Computed properties of Ti4VSe8 (C2/m)

This crystal was modelled from Ti4MnSe8 (C2/m; itself a constructed crystal) by replacing Mn by V.

How was it computed?
Structure relaxed by PBEsol in the program VASP. Relaxed separately: the machine-learned potential PET-OMat-S.

Computing times, on virtual CPUs of a shared Intel Xeon server
Method | k-points | One run
PBEsol (VASP) | 6×6×5 | not given
HSE06 (VASP) | 3×3×3 | not given
PET-OMat-S | n/a | under 1 s on 1 CPU
PBEsol+DMFT (w2dynamics) | 6×6×6 | 16 min on 16 CPUs
One run is the wall time to compute the 13-atom cell from scratch, at fixed geometry with those k-points, plus any analysis of its bands, orbitals and charges, which differs between methods. DMFT's k-points and times are for primitive cells, which can have fewer atoms, and one run covers its bands and all the iterations of its loop.

The density of states is a broadened average over interpolated bands, and can be 20% or more from the value at the Fermi level itself. The spins were started parallel, and another order may lie lower.

Where are the atoms?
data_Ti4VSe8
_symmetry_space_group_name_H-M 'C2/m'
_symmetry_Int_Tables_number 12
_cell_length_a 11.893
_cell_length_b 7.026
_cell_length_c 8.458
_cell_angle_alpha 90
_cell_angle_beta 134.12
_cell_angle_gamma 90
loop_
_atom_site_label
_atom_site_fract_x
_atom_site_fract_y
_atom_site_fract_z
Ti1 0 0.2639 0.5
Ti2 0.2555 0 0.0107
V1 0 0 0
Se1 0.0425 0 0.3338
Se2 0.5489 0 0.3314
Se3 0.2037 0.2528 0.1705

What does the calculation predict?
Formation energy (eV/atom): PBEsol gives −1.136, PET-OMat-S gives −1.094
Spin moment per atom (μB): PBEsol gives 0.15
Volume per atom (Å³): PBEsol gives 19.51, PET-OMat-S gives 20.76
Bulk modulus (GPa): PET-OMat-S gives 53
Density of states within 0.4 eV of E_F (states/eV per atom): PBEsol gives 0.60

It has no band gap in PBEsol, and the states at the Fermi level are mainly Ti d and V d. Dynamical mean-field theory (PBEsol+DMFT in w2dynamics; U = 3.7 eV and J = 0.57 eV on Ti d; U = 4.9 eV and J = 0.64 eV on V d; a static U of 3 eV on Se p) describes the paramagnet at 600 K. Such results depend on U and J, and some true Mott insulators stay metals. The paramagnet is a metal whose carriers scatter off the localised d electrons of V, so no mass enhancement is given. It has unscreened d moments of up to 2.3 μB.

What is known of its stability?
At 0 K, PET-OMat-S finds no imaginary vibration at the zone centre.